Relaxed surfaces of Mn2FeTaO6 (R3)

Miller indices refer to the conventional cell with roughly a = 5.2 Å, c = 14.3 Å. A slab's termination, or an adsorbate's site, needn't be the most stable one. Unless it was free, the lattice is the bulk crystal's, which may come from another functional.

A (0001) slab (3 Fe, 6 Mn, 18 O and 3 Ta atoms, net moment 15 μB), relaxed in r2SCAN with the first 10 atoms held:
30
Lattice="5.1989 0 0 -2.5995 4.5024 0 0 0 28.4251" pbc="T T F"
Mn 0 3.002 12.2
O 1.554 0.059 13.071
O 4.371 1.317 13.071
O 1.873 3.127 13.071
Fe 2.599 1.501 13.867
Ta 0 0 14.457
O 3.495 0.161 15.34
O 0.992 1.395 15.34
O 3.312 2.946 15.34
Mn 0 3.002 16.225
Mn 0 0 7.929
O 1.871 0.072 8.356
O 4.201 1.585 8.356
O 1.726 2.846 8.356
Fe 0 3.002 9.217
Ta 2.599 1.501 9.597
O 0.908 1.643 10.588
O -1.631 2.895 10.588
O 0.722 4.467 10.588
Mn 0 0 11.479
Mn 2.599 1.501 16.918
O -0.741 1.605 17.844
O 1.58 3.058 17.844
O -0.839 4.342 17.844
Fe 0 0 18.739
Ta 0 3.002 19.181
O 0.71 1.474 20.097
O -1.678 3.151 20.097
O 0.968 4.38 20.097
Mn 2.599 1.501 20.506

A (10-17) slab (6 Fe, 12 Mn, 36 O and 6 Ta atoms, net moment 30 μB), relaxed in r2SCAN with the first 24 atoms held:
60
Lattice="5.1989 0 0 -2.5995 11.5294 0 0 0 26.7925" pbc="T T F"
O 1.772 0.681 11.405
Mn 2.599 8.651 11.546
Mn 0 10.316 11.505
O 3.495 6.771 11.668
O 4.154 1.828 11.923
O 0.712 8.337 12.376
O 1.873 3.134 12.514
Fe 2.599 4.944 12.459
Ta 0 6.554 12.539
O -1.608 9.75 13.014
O -0.828 4.784 13.26
Mn 2.599 1.224 13.401
Mn 0 2.889 13.36
O 0.895 10.874 13.523
O 1.554 5.93 13.778
O 0.712 0.91 14.231
Fe 0 9.046 14.314
O -0.726 7.237 14.369
Ta 2.599 10.657 14.394
O 3.591 2.323 14.869
O 1.772 8.886 15.114
Mn 2.599 6.992 15.215
Mn 0 5.326 15.256
O 0.895 3.447 15.378
O -1.348 8.824 7.63
O 1.173 10.166 7.703
Mn 2.673 0.118 8.207
Ta 2.66 9.729 8.72
O -1.766 11.525 8.782
O -0.683 6.212 8.923
Fe -0.126 7.996 8.859
O 3.549 1.505 9.321
O 1.734 8 9.42
Mn -0.033 4.526 9.73
O 0.899 2.775 9.846
Mn 2.703 6.233 9.753
O -1.032 9.101 10.197
Fe -0.024 0.812 10.47
O 3.277 4.249 10.49
O 1.845 10.504 10.606
Ta 2.569 2.427 10.679
O 1.01 5.661 11.164
O -1.062 10.028 15.637
Fe 0.018 1.653 16.111
O 3.33 5.025 16.118
Ta 2.605 3.191 16.349
O 1.917 11.32 16.297
O 0.951 6.564 16.627
O 1.786 1.416 16.911
Mn 0 11.13 16.97
Mn 2.483 9.391 17.055
O 3.441 7.668 17.359
O 4.222 2.649 17.456
O 0.557 9.287 17.903
O 1.843 4.088 18.039
Fe 2.616 5.882 18.075
Ta 0.124 7.41 18.064
Mn -0.044 4.021 18.461
O -0.855 5.752 18.824
O 1.472 6.899 19.246

A (10-14) slab (4 Fe, 8 Mn, 24 O and 4 Ta atoms, net moment 20 μB), relaxed in r2SCAN with the first 18 atoms held:
40
Lattice="5.1989 0 0 0 7.6549 0 0 0 25.8899" pbc="T T F"
O 4.472 7.153 10.949
O 0.895 3.232 11.009
Fe 0 1.267 11.334
Mn 0 5.084 11.346
Mn 2.599 6.71 11.71
Ta 2.599 2.81 11.802
O 1.772 0.917 12.072
O 3.312 4.579 12.075
O 4.154 1.904 12.853
O 0.992 5.795 13.037
O 1.873 3.029 13.742
O 3.495 6.763 13.803
Mn 2.599 0.96 14.14
Fe 2.599 4.798 14.128
Mn 0 2.586 14.504
Ta 0 6.341 14.596
O 0.712 0.455 14.869
O 4.371 4.448 14.866
O 1.128 6.35 7.637
O 3.645 0.069 8.117
O 1.812 3.453 8.232
Mn 2.503 1.603 8.531
Fe 2.356 5.207 8.587
Ta 5.122 6.948 8.912
Mn 0.02 3.215 9.035
O 4.237 5.08 9.12
O 0.724 1.069 9.351
O 3.599 2.328 10.239
O 1.503 5.931 10.17
O 1.538 5.405 15.671
O 3.615 1.755 15.757
O 4.551 6.533 16.617
O 0.908 2.608 16.817
Mn 5.142 4.396 16.86
Fe 0.12 0.688 17.031
Mn 2.654 6.137 17.21
Ta 2.8 2.166 17.369
O 1.866 0.286 17.602
O 3.241 4.034 17.64
O 4.141 1.359 18.391
